Relaxed structures from a DFT study of Zn on B's site in Al7BN8 (Cm)

They can include metastable forms and reference structures, such as a clean host or a free molecule. Learned potentials proposed many of the starting structures, and made any amorphous part.

A periodic cell (Al105B14N120Zn, charge -3), relaxed in r2SCAN:
240
Lattice="9.7746 -9.1373 5.2844 -9.7746 -9.1373 -5.2844 4.8652 -9.1373 -10.5552" pbc="T T T"
Al -4.907 -18.265 -15.829
N -1.738 -16.553 -13.253
Al 0.042 -22.859 -13.152
N -1.743 -19.959 -13.24
Al -4.901 -16.705 -13.148
Al 0.059 -13.695 -13.132
N 0.83 -21.34 -12.297
Zn -2.405 -18.259 -12.295
N 0.607 -18.273 -12.277
N -4.259 -15.22 -12.257
Al -2.413 -15.159 -12.261
N 0.851 -15.209 -12.285
N 2.98 -21.323 -10.697
N 3.005 -15.224 -10.683
N -1.905 -12.178 -10.678
N 3.114 -24.361 -10.564
Al 0.107 -21.311 -10.55
Al -0.014 -12.188 -10.563
Al 0.014 -18.271 -10.503
N 3.112 -18.284 -10.531
Al -4.977 -15.233 -10.51
N -1.757 -15.23 -10.53
Al 0.119 -15.233 -10.539
N 3.115 -12.179 -10.534
N -1.814 -18.271 -10.338
Al 2.471 -22.865 -9.678
N -4.267 -13.716 -9.654
Al 2.495 -13.68 -9.653
N 5.485 -25.897 -9.639
N 5.495 -22.829 -9.633
N 0.635 -19.797 -9.626
Al 2.498 -19.783 -9.636
N 5.474 -19.839 -9.623
N 0.65 -16.753 -9.625
Al 2.514 -16.773 -9.648
N -4.28 -16.743 -9.646
Al -2.413 -16.703 -9.58
N 5.486 -16.734 -9.648
Al -2.407 -13.737 -9.642
N 0.615 -13.681 -9.643
N 5.493 -13.726 -9.649
N 0.588 -10.683 -9.648
Al 2.465 -10.693 -9.649
N 5.473 -10.628 -9.63
N 3.019 -22.932 -7.872
Al 4.932 -22.856 -7.852
Al 0.062 -19.818 -7.856
Al 9.833 -19.812 -7.865
Al 4.956 -16.768 -7.869
Al 0.069 -16.733 -7.859
Al 9.82 -16.745 -7.871
Al -4.918 -13.761 -7.897
Al 0.067 -13.72 -7.864
Al 4.951 -13.7 -7.873
Al -4.826 -10.681 -7.868
Al 4.877 -10.687 -7.864
Al 0.071 -10.645 -7.86
N 2.972 -7.47 -7.878
N 7.912 -22.653 -7.78
N 7.917 -19.918 -7.79
Al 4.941 -19.795 -7.846
N 3.03 -19.678 -7.786
N 3.043 -16.88 -7.8
N -1.839 -16.592 -7.753
N 7.906 -16.639 -7.819
N 7.9 -13.9 -7.809
N -1.834 -13.829 -7.807
N 3.034 -13.593 -7.812
N 2.974 -10.818 -7.806
N -6.733 -10.702 -7.812
N -1.85 -10.54 -7.809
N 0.649 -21.326 -6.995
Al 2.492 -21.345 -6.965
N 5.695 -21.317 -7.011
B 7.34 -21.315 -7
N 10.431 -21.316 -6.994
N 0.815 -18.276 -7.021
B 2.451 -18.287 -6.998
N 5.534 -18.276 -6.998
Al 7.372 -18.275 -6.994
N 10.575 -18.276 -7.022
N -4.028 -15.227 -7
B -2.432 -15.238 -6.988
N 0.663 -15.226 -6.99
Al 2.502 -15.232 -6.991
N 5.692 -15.237 -7.026
B 7.332 -15.239 -7.032
N 10.413 -15.235 -7.007
N -4.244 -12.212 -7.03
Al -2.408 -12.2 -7.002
N 0.804 -12.189 -7.021
B 2.43 -12.168 -7.012
N 5.527 -12.19 -7.004
Al 7.376 -12.247 -7.009
B -7.318 -12.138 -6.988
N -4.057 -9.141 -7.029
B -2.423 -9.142 -7.01
N 0.672 -9.135 -7.01
Al 2.533 -9.109 -6.965
N 5.338 -9.132 -7.021
N 2.926 -6.091 -5.617
N 2.974 -18.285 -5.405
N 12.734 -18.278 -5.409
N -1.893 -15.222 -5.373
N 7.849 -15.232 -5.404
N -6.796 -12.157 -5.415
N 2.966 -12.17 -5.408
N -1.865 -9.137 -5.425
Al 4.995 -21.329 -5.253
Al 0.125 -18.278 -5.263
Al 4.872 -18.28 -5.281
N 8.002 -18.278 -5.265
Al 9.875 -18.28 -5.269
Al -0.003 -15.228 -5.276
N 3.133 -15.23 -5.262
Al 5.01 -15.229 -5.267
Al 9.744 -15.228 -5.292
Al -4.896 -12.176 -5.31
N -1.749 -12.193 -5.276
Al 0.124 -12.188 -5.265
Al 4.868 -12.171 -5.286
N 8 -12.179 -5.262
N -6.63 -9.118 -5.252
Al -4.742 -9.135 -5.267
Al 0.043 -9.123 -5.281
Al 0.165 -6.086 -5.273
N 3.123 -21.364 -5.237
N 3.054 -9.09 -5.193
Al 4.921 -9.127 -5.232
Al 2.496 -19.859 -4.356
N 0.61 -19.819 -4.359
N 5.492 -19.771 -4.364
Al 7.371 -19.772 -4.367
Al -2.396 -16.782 -4.377
N 5.49 -16.777 -4.366
Al 7.373 -16.786 -4.372
N 0.618 -16.73 -4.363
Al 2.499 -16.726 -4.371
N 10.354 -16.73 -4.386
Al 12.233 -16.719 -4.401
N -4.284 -13.675 -4.369
Al -2.402 -13.67 -4.377
N 0.621 -13.731 -4.363
Al 2.499 -13.728 -4.379
N 5.488 -13.679 -4.369
Al 7.37 -13.67 -4.374
N 10.363 -13.73 -4.378
Al -7.272 -10.651 -4.395
N -4.22 -10.684 -4.404
Al -2.358 -10.685 -4.399
N 5.476 -10.687 -4.355
N 0.592 -10.648 -4.353
Al -7.267 -7.586 -4.41
N -4.207 -7.591 -4.395
Al -2.336 -7.587 -4.385
N 0.613 -7.626 -4.354
N 0.635 -4.549 -4.361
Al 7.364 -10.701 -4.306
Al 2.475 -10.608 -4.342
Al 2.539 -7.503 -4.271
Al 2.558 -4.677 -4.294
Al 0.072 -16.757 -2.586
Al 9.845 -16.769 -2.594
Al 4.965 -16.744 -2.583
Al 0.071 -13.7 -2.591
Al 4.963 -13.712 -2.585
Al 9.83 -13.688 -2.593
Al -4.766 -10.691 -2.626
Al 0.057 -10.689 -2.574
Al 4.938 -10.641 -2.575
Al -4.759 -7.574 -2.618
Al 0.109 -7.615 -2.575
Al 4.845 -7.56 -2.605
Al 0.122 -4.573 -2.583
N -1.846 -16.878 -2.535
N 7.924 -16.881 -2.535
N 3.047 -16.608 -2.532
N 3.045 -13.837 -2.539
N -1.842 -13.584 -2.54
N 7.916 -13.579 -2.528
N -1.857 -10.789 -2.533
N 7.916 -10.819 -2.473
N 3.032 -10.614 -2.511
N -1.831 -7.497 -2.521
N -1.817 -4.691 -2.524
N 2.972 -7.963 -2.402
N 2.977 -4.228 -2.437
Al 2.584 -6.094 -1.901
N 10.545 -15.222 -1.782
B 12.199 -15.231 -1.79
N 0.66 -18.254 -1.71
Al 2.507 -18.241 -1.701
Al -2.387 -15.228 -1.73
N 0.823 -15.225 -1.749
B 2.476 -15.211 -1.739
N 5.557 -15.227 -1.728
Al 7.402 -15.231 -1.708
B -2.425 -12.191 -1.727
N 0.657 -12.203 -1.713
Al 2.5 -12.215 -1.699
N 5.708 -12.183 -1.73
B 7.35 -12.181 -1.71
N 0.788 -9.187 -1.718
B 2.446 -9.199 -1.694
Al -2.395 -9.137 -1.708
N 5.525 -9.111 -1.733
Al 7.363 -9.124 -1.708
B -2.399 -6.079 -1.718
N 0.698 -6.094 -1.736
Al -2.364 -3.048 -1.713
N 0.787 -3.003 -1.727
N 2.998 -15.204 -0.179
N 7.878 -12.194 -0.102
N 2.976 -9.188 -0.068
Al 0.128 -15.225 0.01
Al 4.902 -15.236 -0.006
N 8.045 -15.223 0.012
Al 0.006 -12.198 0.003
N 3.139 -12.198 0.031
Al 5.018 -12.19 0.023
Al 9.79 -12.2 0.018
Al 0.126 -9.154 0.024
Al 4.872 -9.14 -0.014
N 8.02 -9.137 0.021
Al 0.044 -6.09 -0.03
N 3.138 -6.098 -0.048
Al 5.007 -6.091 0.002
Al 0.129 -3.034 0.019
Al 2.51 -13.686 0.921
N 5.509 -13.739 0.927
Al 7.404 -13.748 0.921
Al 2.495 -10.713 0.933
N 5.509 -10.639 0.914
Al 7.389 -10.633 0.907
Al 2.508 -7.585 0.863
N 5.499 -7.641 0.914
Al 2.513 -4.606 0.858
Al 9.847 -10.63 2.705
N 7.927 -10.525 2.754
B 7.346 -9.144 3.552

A periodic cell (Al105B14N120Zn, charge -2, atomic moments summing to 0.4 μB), relaxed in r2SCAN:
240
Lattice="9.7746 -9.1373 5.2844 -9.7746 -9.1373 -5.2844 4.8652 -9.1373 -10.5552" pbc="T T T"
N -1.747 -19.981 -13.241
N -1.746 -16.563 -13.247
Al 0.043 -22.867 -13.134
Al -4.899 -16.715 -13.14
Al 0.051 -13.699 -13.123
N 0.831 -21.348 -12.283
Zn -2.405 -18.274 -12.294
N 0.599 -18.281 -12.268
N -4.257 -15.226 -12.257
Al -2.41 -15.166 -12.26
N 0.841 -15.216 -12.277
N 2.977 -21.333 -10.677
N 2.993 -15.232 -10.672
N -1.915 -12.186 -10.666
Al -0.022 -12.194 -10.552
N 3.113 -24.368 -10.543
Al 0.107 -21.322 -10.536
Al 4.869 -21.335 -10.544
Al 0.004 -18.28 -10.493
N 3.111 -18.287 -10.526
Al -4.943 -15.241 -10.526
N -1.769 -15.237 -10.523
Al 0.111 -15.24 -10.53
N 3.113 -12.191 -10.527
Al 4.866 -9.14 -10.534
N -1.828 -18.281 -10.328
Al 2.473 -22.876 -9.652
N 5.48 -25.907 -9.629
N 5.49 -22.83 -9.625
N 0.63 -19.804 -9.615
Al 2.494 -19.786 -9.631
N 5.476 -19.836 -9.62
N 0.639 -16.761 -9.617
Al 2.503 -16.782 -9.637
N -4.295 -16.744 -9.629
Al -2.415 -16.711 -9.572
N 5.484 -16.739 -9.634
N -4.281 -13.729 -9.641
Al -2.408 -13.743 -9.633
N 0.604 -13.688 -9.633
Al 2.485 -13.687 -9.643
N 5.491 -13.736 -9.635
N 0.587 -10.693 -9.637
Al 2.463 -10.704 -9.641
N 5.474 -10.645 -9.626
Al 4.95 -16.774 -7.854
Al 9.823 -16.752 -7.854
Al -4.871 -13.737 -7.871
Al 0.06 -13.729 -7.855
Al 4.943 -13.709 -7.858
Al -4.823 -10.682 -7.857
Al 0.07 -10.653 -7.85
Al 4.879 -10.701 -7.857
N 3.02 -22.951 -7.83
Al 4.934 -22.858 -7.846
N 7.906 -22.655 -7.773
N 7.914 -19.919 -7.784
Al 0.059 -19.825 -7.846
Al 4.942 -19.796 -7.841
Al 9.829 -19.815 -7.848
N 3.03 -19.68 -7.783
N 3.037 -16.888 -7.791
Al 0.064 -16.739 -7.849
N 7.909 -16.649 -7.805
N 7.901 -13.912 -7.791
N -1.847 -13.832 -7.795
N 3.026 -13.601 -7.802
N 2.974 -10.831 -7.798
N -6.733 -10.748 -7.806
N -1.849 -10.541 -7.798
N 2.972 -7.464 -7.835
N -1.852 -16.595 -7.742
N 0.649 -21.333 -6.981
Al 2.49 -21.337 -6.967
N 5.69 -21.322 -7.005
B 7.336 -21.322 -6.997
N 10.424 -21.323 -6.983
N 0.808 -18.282 -7.01
B 2.447 -18.288 -6.992
N 5.533 -18.283 -6.986
Al 7.372 -18.281 -6.978
N 10.577 -18.282 -7.006
N -4.049 -15.235 -6.993
B -2.434 -15.246 -6.976
N 0.656 -15.233 -6.979
Al 2.495 -15.24 -6.977
N 5.689 -15.244 -7.013
B 7.332 -15.245 -7.017
N 10.415 -15.242 -6.99
Al 7.374 -12.259 -6.994
B -7.315 -12.183 -6.992
N -4.239 -12.207 -7.011
Al -2.4 -12.196 -6.986
N 0.799 -12.197 -7.01
B 2.425 -12.178 -7.005
N 5.525 -12.2 -6.991
N -4.06 -9.145 -7.019
B -2.425 -9.146 -6.998
N 0.672 -9.143 -6.997
Al 2.532 -9.13 -6.963
N 5.335 -9.141 -7.013
N 2.941 -6.1 -5.511
N 2.971 -18.285 -5.396
N 12.733 -18.283 -5.387
N -1.905 -15.229 -5.364
N 7.851 -15.242 -5.39
N -6.795 -12.188 -5.431
N 2.964 -12.181 -5.396
N -1.873 -9.143 -5.412
Al 0.122 -18.284 -5.251
Al 4.871 -18.285 -5.27
N 8.004 -18.284 -5.25
Al 9.878 -18.285 -5.253
Al -0.01 -15.234 -5.266
N 3.13 -15.237 -5.251
Al 5.009 -15.236 -5.253
Al 9.746 -15.235 -5.275
Al -4.894 -12.183 -5.291
N -1.752 -12.198 -5.261
Al 0.121 -12.196 -5.254
Al 4.866 -12.183 -5.273
Al -4.748 -9.143 -5.258
Al 0.028 -9.138 -5.276
Al 0.141 -6.093 -5.257
N 3.124 -21.346 -5.239
Al 5 -21.329 -5.248
N 8.001 -12.191 -5.248
N -6.634 -9.134 -5.245
N 3.058 -9.122 -5.196
Al 4.929 -9.143 -5.225
Al 2.493 -19.848 -4.354
N 5.492 -19.778 -4.352
Al 7.372 -19.776 -4.355
Al -2.395 -16.79 -4.359
N 5.492 -16.785 -4.354
Al 7.374 -16.792 -4.359
N 0.611 -16.736 -4.351
Al 2.493 -16.73 -4.36
N 10.358 -16.736 -4.365
Al 12.235 -16.721 -4.375
N -4.286 -13.683 -4.355
Al -2.402 -13.674 -4.36
N 0.615 -13.738 -4.352
Al 2.495 -13.738 -4.368
N 5.489 -13.686 -4.355
Al 7.371 -13.684 -4.358
N 10.366 -13.739 -4.358
Al -7.273 -10.672 -4.399
N -4.225 -10.69 -4.391
Al -2.362 -10.692 -4.383
Al -7.271 -7.598 -4.404
N -4.219 -7.597 -4.387
Al -2.352 -7.594 -4.375
N 0.624 -4.553 -4.352
N 0.608 -19.828 -4.349
N 0.591 -10.652 -4.344
N 5.474 -10.696 -4.339
Al 7.363 -10.715 -4.294
Al 2.471 -10.631 -4.338
N 0.605 -7.636 -4.345
Al 2.505 -7.585 -4.304
Al 2.523 -4.606 -4.331
Al 0.073 -16.767 -2.571
Al 9.845 -16.775 -2.576
Al 4.961 -16.749 -2.574
Al 0.072 -13.703 -2.578
Al 4.96 -13.719 -2.574
Al 9.831 -13.698 -2.575
Al -4.77 -10.702 -2.614
Al 0.057 -10.688 -2.565
Al 4.939 -10.652 -2.563
Al -4.768 -7.583 -2.61
Al 0.084 -7.617 -2.566
Al 4.894 -7.599 -2.577
Al 0.096 -4.585 -2.575
N -1.846 -16.885 -2.516
N 7.925 -16.887 -2.519
N 3.044 -16.626 -2.521
N 3.041 -13.838 -2.529
N -1.841 -13.59 -2.523
N 7.918 -13.59 -2.515
N -1.856 -10.792 -2.52
N 7.912 -10.829 -2.458
N 3.028 -10.585 -2.502
N -1.841 -7.504 -2.514
N -1.83 -4.698 -2.515
N 3 -4.324 -2.47
N 2.994 -7.889 -2.436
Al 2.547 -6.103 -1.796
N 0.66 -18.271 -1.701
Al 2.505 -18.267 -1.694
Al -2.385 -15.234 -1.71
N 0.818 -15.231 -1.736
B 2.468 -15.218 -1.722
N 5.553 -15.233 -1.717
Al 7.395 -15.237 -1.696
N 10.558 -15.23 -1.747
B 12.198 -15.242 -1.748
B -2.428 -12.202 -1.71
N 0.657 -12.199 -1.705
Al 2.499 -12.208 -1.693
N 5.701 -12.189 -1.718
B 7.342 -12.178 -1.693
N 0.8 -9.171 -1.719
B 2.445 -9.175 -1.699
Al -2.404 -9.145 -1.698
N 5.532 -9.13 -1.714
Al 7.372 -9.136 -1.692
B -2.415 -6.085 -1.706
N 0.683 -6.101 -1.721
Al -2.373 -3.053 -1.702
N 0.8 -3.036 -1.727
N 2.989 -15.21 -0.17
N 7.869 -12.199 -0.088
N 2.978 -9.173 -0.084
Al 0.126 -15.231 0.022
Al 4.892 -15.242 0.002
N 8.034 -15.229 0.027
N 3.135 -12.194 0.037
Al 5.012 -12.192 0.035
Al 9.774 -12.199 0.024
Al 0.124 -9.154 0.029
Al 4.875 -9.146 0.004
N 8.018 -9.144 0.037
Al 0.027 -6.097 -0.008
N 3.137 -6.104 -0.012
Al 5.011 -6.099 0.025
Al 0.127 -3.05 0.025
Al 7.387 -13.753 0.931
Al 2.505 -13.685 0.926
N 5.497 -13.743 0.936
Al 2.495 -10.707 0.934
N 5.504 -10.643 0.93
Al 7.385 -10.637 0.925
Al 2.503 -7.593 0.894
N 5.499 -7.649 0.928
Al 2.508 -4.612 0.89
Al 9.849 -10.648 2.717
N 7.929 -10.536 2.769
B 7.346 -9.148 3.57

A periodic cell (Al42B5N48Zn, charge -1), relaxed in HSE06:
96
Lattice="9.7657 0 0.0055 4.8829 -9.1373 0.0027 -0.0177 0 -10.5579" pbc="T T T"
Al 0.002 0 -10.552
Al 5.005 -6.083 -10.538
N 12.897 -6.087 -10.535
N 8.015 -3.05 -10.538
Al 9.888 -3.055 -10.536
N 3.119 0 -10.526
Al 5.003 0 -10.54
Al 7.375 -7.593 -9.684
N 10.401 -7.59 -9.672
Al 12.26 -7.583 -9.661
Al 7.377 -1.554 -9.664
Al 2.492 -1.545 -9.687
N 5.519 -1.547 -9.676
N 5.483 -7.629 -9.637
Al 2.485 -4.61 -9.637
N 10.365 -4.599 -9.625
N 5.483 -4.538 -9.627
Al 7.368 -4.527 -9.635
N 10.366 -1.509 -9.634
N 8.036 -7.429 -7.974
N 3.154 -1.71 -7.977
Al 4.88 -7.586 -7.863
Al 9.88 -7.58 -7.885
Al 4.997 -1.559 -7.888
Al 9.763 -1.552 -7.861
N 12.737 -7.47 -7.804
N 3.024 -4.761 -7.789
Al 4.939 -4.583 -7.848
Al 9.822 -4.556 -7.845
N 7.906 -4.377 -7.786
N 7.855 -1.667 -7.808
N 5.536 -6.094 -6.997
N 10.6 -6.071 -6.998
B 12.21 -6.094 -7.01
Al 7.383 -6.025 -6.996
Al 2.5 -3.113 -6.999
N 5.717 -3.067 -7.001
B 7.326 -3.044 -7.013
N 10.419 -3.043 -6.995
N 0.474 0 -7.022
Zn 2.504 -0.001 -7.024
N 5.497 -0.001 -6.991
Al 7.376 -0.001 -6.97
N 12.753 -6.098 -5.394
N 7.871 -3.041 -5.397
Al 4.883 -6.099 -5.279
N 8.007 -6.092 -5.252
Al 9.889 -6.091 -5.254
N 3.125 -3.046 -5.255
Al 5.006 -3.048 -5.257
Al 9.766 -3.039 -5.276
Al 0.059 -0.001 -5.241
Al 4.908 -0.001 -5.216
N 7.95 0 -5.215
N 3.071 -0.001 -5.052
N 5.498 -4.598 -4.36
Al 7.38 -4.592 -4.372
Al 2.498 -4.546 -4.375
N 10.381 -4.54 -4.357
N 5.483 -7.592 -4.344
Al 7.377 -7.565 -4.298
N 10.396 -7.609 -4.331
Al 12.258 -7.632 -4.342
Al 2.494 -1.573 -4.301
N 5.515 -1.528 -4.335
Al 7.376 -1.507 -4.345
N 10.366 -1.546 -4.342
Al 4.96 -7.624 -2.566
Al 9.841 -7.592 -2.566
Al 4.962 -4.562 -2.584
Al 9.844 -4.577 -2.581
Al 4.958 -1.546 -2.57
Al 9.843 -1.514 -2.564
N 12.809 -7.747 -2.497
N 7.922 -7.444 -2.468
N 7.927 -4.684 -2.531
N 3.045 -4.454 -2.534
N 3.039 -1.694 -2.471
N 7.928 -1.391 -2.499
N 5.713 -6.085 -1.735
B 7.356 -6.078 -1.71
N 10.436 -6.08 -1.709
Al 12.275 -6.089 -1.698
B 2.473 -3.059 -1.712
N 5.554 -3.057 -1.712
N 10.596 -3.053 -1.732
Al 7.392 -3.048 -1.701
N 0.676 0 -1.714
Al 2.516 0 -1.702
N 5.712 0 -1.741
B 7.35 0 -1.715
N 7.863 -6.054 -0.161
N 2.981 -3.084 -0.164
N 7.887 0 -0.13
Al 9.764 -6.09 0.003
Al 4.881 -3.048 0

A periodic cell (Al42B5N48Zn, charge -2, net moment 1 μB), relaxed in HSE06:
96
Lattice="9.7657 0 0.0055 4.8829 -9.1373 0.0027 -0.0177 0 -10.5579" pbc="T T T"
Al 4.88 -9.134 -10.551
N 7.993 -9.132 -10.513
Al 5.003 -6.084 -10.548
N 8.005 -3.056 -10.529
Al 9.879 -3.046 -10.535
Al 4.993 -0.009 -10.539
Al 7.375 -7.586 -9.681
N 10.399 -7.594 -9.683
Al 12.261 -7.585 -9.696
Al 2.487 -4.611 -9.675
N 5.51 -1.554 -9.666
Al 2.488 -1.536 -9.669
N 5.484 -7.624 -9.635
N 10.365 -4.595 -9.636
N 5.485 -4.544 -9.627
Al 7.369 -4.535 -9.632
Al 7.37 -1.563 -9.648
N 10.361 -1.504 -9.626
N 8.032 -7.428 -7.97
N 3.149 -1.702 -7.957
Al 4.874 -7.579 -7.864
Al 9.879 -7.579 -7.894
Al 9.823 -4.555 -7.855
Al 4.993 -1.558 -7.879
Al 9.76 -1.551 -7.855
N 12.735 -7.478 -7.844
N 3.023 -4.751 -7.832
Al 4.936 -4.588 -7.848
N 7.907 -4.378 -7.783
N 7.853 -1.669 -7.793
N 5.351 -9.134 -7.018
Zn 7.384 -9.134 -7.008
N 10.382 -9.134 -6.989
Al 12.263 -9.123 -6.962
N 5.533 -6.094 -6.984
N 10.588 -6.07 -7.021
B 12.214 -6.092 -7.045
Al 7.38 -6.025 -6.986
Al 2.504 -3.125 -6.993
N 5.715 -3.068 -6.998
B 7.329 -3.042 -7.003
N 10.421 -3.045 -6.996
N 12.736 -6.098 -5.518
N 7.877 -3.038 -5.395
Al 4.853 -6.099 -5.252
Al 9.906 -6.091 -5.258
Al 5.002 -3.049 -5.252
Al 9.777 -3.045 -5.271
Al 9.805 -9.132 -5.208
N 12.828 -9.115 -5.2
N 8.016 -6.093 -5.249
N 3.122 -3.069 -5.244
Al 0.053 0.001 -5.237
N 3.082 -0.005 -5.05
N 5.497 -7.604 -4.351
N 5.509 -4.589 -4.363
Al 7.386 -4.593 -4.364
N 10.395 -4.544 -4.358
Al 7.385 -7.569 -4.292
N 10.413 -7.607 -4.333
Al 12.294 -7.568 -4.304
Al 2.531 -4.607 -4.337
Al 2.498 -1.581 -4.295
N 5.516 -1.53 -4.333
Al 7.379 -1.497 -4.339
N 10.367 -1.546 -4.341
Al 4.912 -7.594 -2.581
Al 9.864 -7.599 -2.566
Al 4.914 -4.593 -2.595
Al 9.867 -4.572 -2.58
Al 4.949 -1.559 -2.565
Al 9.836 -1.502 -2.56
N 7.939 -7.44 -2.464
N 7.942 -4.694 -2.525
N 3.01 -4.319 -2.473
N 3.033 -1.653 -2.464
N 7.923 -1.431 -2.496
N 12.777 -7.879 -2.438
Al 12.32 -6.091 -1.804
N 5.549 -9.116 -1.715
Al 7.39 -9.115 -1.696
N 5.737 -6.085 -1.727
B 7.369 -6.076 -1.712
N 10.46 -6.081 -1.72
N 5.545 -3.078 -1.716
Al 7.384 -3.072 -1.699
B 2.473 -3.023 -1.703
N 10.577 -3.029 -1.722
N 5.694 -0.027 -1.73
B 7.347 -0.042 -1.704
N 7.881 -6.054 -0.156
N 2.979 -3.055 -0.142
N 7.884 -0.03 -0.106
Al 9.783 -6.09 -0.014
N 12.915 -6.088 -0.027
Al 4.878 -3.052 -0.003

A periodic cell (Al42B5N48Zn, charge -3), relaxed in HSE06:
96
Lattice="9.7657 0 0.0055 4.8829 -9.1373 0.0027 -0.0177 0 -10.5579" pbc="T T T"
N 7.981 -9.128 -10.511
N 7.993 -3.059 -10.53
Al 9.868 -3.037 -10.542
Al 4.981 -0.016 -10.545
Al 7.371 -7.58 -9.686
N 10.394 -7.596 -9.7
Al 12.259 -7.585 -9.74
Al 2.487 -4.609 -9.719
N 10.362 -4.59 -9.654
N 5.501 -1.558 -9.664
Al 2.481 -1.529 -9.657
N 5.482 -7.621 -9.643
N 5.485 -4.547 -9.636
Al 7.367 -4.542 -9.638
Al 7.361 -1.569 -9.641
N 10.354 -1.499 -9.625
N 8.027 -7.429 -7.974
Al 4.867 -7.574 -7.872
Al 9.876 -7.578 -7.91
N 12.731 -7.486 -7.893
N 3.019 -4.742 -7.881
Al 4.931 -4.592 -7.857
Al 9.822 -4.553 -7.871
N 3.143 -1.697 -7.944
Al 4.988 -1.558 -7.876
Al 9.755 -1.549 -7.855
N 7.905 -4.378 -7.79
N 7.849 -1.669 -7.789
N 10.578 -6.067 -7.052
B 12.216 -6.09 -7.091
N 5.345 -9.131 -7.024
Zn 7.38 -9.13 -7.001
N 10.384 -9.129 -6.998
Al 12.266 -9.105 -6.962
N 5.529 -6.093 -6.985
Al 7.376 -6.026 -6.985
Al 2.507 -3.14 -6.992
N 5.713 -3.069 -7.003
B 7.33 -3.041 -7.004
N 10.421 -3.046 -7.004
N 12.721 -6.099 -5.625
N 7.883 -3.034 -5.4
N 8.026 -6.093 -5.255
Al 9.924 -6.091 -5.271
Al 4.999 -3.055 -5.254
Al 9.787 -3.05 -5.273
Al 4.929 -9.132 -5.238
Al 9.817 -9.126 -5.209
N 12.823 -9.091 -5.195
Al 4.82 -6.1 -5.237
N 3.121 -3.094 -5.239
N 3.091 -0.011 -5.054
N 5.51 -7.611 -4.363
N 5.523 -4.585 -4.374
Al 7.393 -4.593 -4.366
N 10.404 -4.547 -4.367
Al 7.391 -7.572 -4.295
N 10.421 -7.603 -4.341
Al 12.325 -7.493 -4.271
Al 2.564 -4.683 -4.3
Al 2.501 -1.593 -4.297
N 5.515 -1.531 -4.339
Al 7.38 -1.485 -4.342
N 10.367 -1.544 -4.349
Al 4.86 -7.563 -2.604
Al 9.885 -7.603 -2.572
Al 4.864 -4.624 -2.617
Al 9.888 -4.565 -2.587
Al 4.938 -1.571 -2.57
Al 9.824 -1.489 -2.566
N 7.952 -7.438 -2.469
N 7.956 -4.699 -2.53
N 3.026 -1.615 -2.465
N 7.916 -1.467 -2.501
N 12.748 -7.969 -2.404
N 2.982 -4.225 -2.436
Al 12.357 -6.088 -1.917
N 5.538 -9.097 -1.727
Al 7.379 -9.094 -1.701
N 5.757 -6.086 -1.732
B 7.374 -6.078 -1.721
N 10.476 -6.08 -1.737
N 5.534 -3.097 -1.728
Al 7.374 -3.094 -1.707
B 2.469 -2.983 -1.697
N 10.561 -3.004 -1.72
N 5.678 -0.051 -1.728
B 7.339 -0.078 -1.7
N 7.89 -6.054 -0.159
N 12.914 -6.087 -0.076
N 2.975 -3.028 -0.13
N 7.879 -0.055 -0.095
Al 4.891 -9.131 -0.005
Al 5.016 -6.085 -0.011
Al 9.794 -6.088 -0.038
Al 4.873 -3.055 -0.014

A periodic cell (Al42B5N48Zn, net moment 1 μB), relaxed in HSE06:
96
Lattice="9.7657 0 0.0055 4.8829 -9.1373 0.0027 -0.0177 0 -10.5579" pbc="T T T"
Al 5.004 -6.078 -10.546
N 12.898 -6.092 -10.539
Al 9.886 -3.06 -10.542
N 8.014 -3.045 -10.542
N 3.12 0 -10.529
Al 5.002 0 -10.543
Al 7.374 -7.591 -9.705
N 10.396 -7.589 -9.668
Al 12.258 -7.587 -9.672
Al 7.373 -1.551 -9.675
Al 2.489 -1.546 -9.709
N 5.511 -1.548 -9.67
N 5.485 -7.629 -9.646
Al 2.484 -4.616 -9.645
N 10.366 -4.599 -9.626
N 5.483 -4.538 -9.629
Al 7.367 -4.522 -9.641
N 10.367 -1.508 -9.643
N 8.007 -7.437 -7.972
N 3.122 -1.7 -7.975
Al 9.874 -7.576 -7.89
Al 4.885 -7.539 -7.896
Al 4.942 -4.576 -7.854
Al 9.824 -4.561 -7.851
Al 4.992 -1.561 -7.892
Al 9.763 -1.599 -7.893
N 12.749 -7.489 -7.804
N 3.027 -4.766 -7.791
N 7.908 -4.372 -7.788
N 7.86 -1.65 -7.807
Zn 7.486 -9.135 -7.021
N 5.535 -6.086 -6.993
N 10.599 -6.078 -7
B 12.213 -6.084 -6.997
Al 7.38 -6.01 -6.992
Al 2.495 -3.126 -6.993
N 5.714 -3.059 -7.004
B 7.329 -3.051 -7.004
N 10.417 -3.05 -6.991
N 0.45 -0.001 -7.016
N 5.469 0.001 -6.99
Al 7.343 -0.001 -6.977
N 12.749 -6.096 -5.397
N 7.866 -3.04 -5.4
Al 4.879 -6.089 -5.275
N 8.008 -6.091 -5.256
Al 9.89 -6.091 -5.252
N 3.125 -3.046 -5.258
Al 5.007 -3.046 -5.255
Al 9.761 -3.048 -5.272
Al 0.075 0 -5.181
Al 4.899 0 -5.211
N 7.968 0 -5.24
N 3.036 0.001 -5.064
N 5.5 -4.593 -4.362
Al 7.382 -4.592 -4.367
Al 2.499 -4.545 -4.368
N 10.383 -4.544 -4.359
N 5.486 -7.581 -4.341
N 10.395 -7.618 -4.338
Al 12.262 -7.63 -4.345
Al 7.377 -7.548 -4.285
Al 2.494 -1.589 -4.289
N 10.368 -1.557 -4.338
N 5.512 -1.519 -4.341
Al 7.379 -1.507 -4.348
Al 4.96 -7.62 -2.561
Al 9.845 -7.594 -2.565
Al 4.963 -4.558 -2.585
Al 9.846 -4.579 -2.582
Al 4.961 -1.544 -2.568
Al 9.843 -1.518 -2.558
N 12.811 -7.748 -2.505
N 7.928 -7.446 -2.466
N 7.93 -4.684 -2.531
N 3.048 -4.453 -2.533
N 3.043 -1.69 -2.47
N 7.928 -1.389 -2.507
N 5.713 -6.082 -1.736
B 7.356 -6.073 -1.712
N 10.438 -6.082 -1.712
Al 12.274 -6.089 -1.703
B 2.472 -3.065 -1.714
N 5.555 -3.054 -1.715
N 10.596 -3.054 -1.733
Al 7.391 -3.048 -1.706
N 0.675 0 -1.718
Al 2.515 0.001 -1.706
N 5.713 0 -1.741
B 7.348 0 -1.723
N 7.866 -6.051 -0.162
N 2.983 -3.087 -0.165
N 7.882 -0.001 -0.136
Al 9.767 -6.087 -0.003
Al 4.883 -3.051 -0.006
Al 0.014 0 -0.003
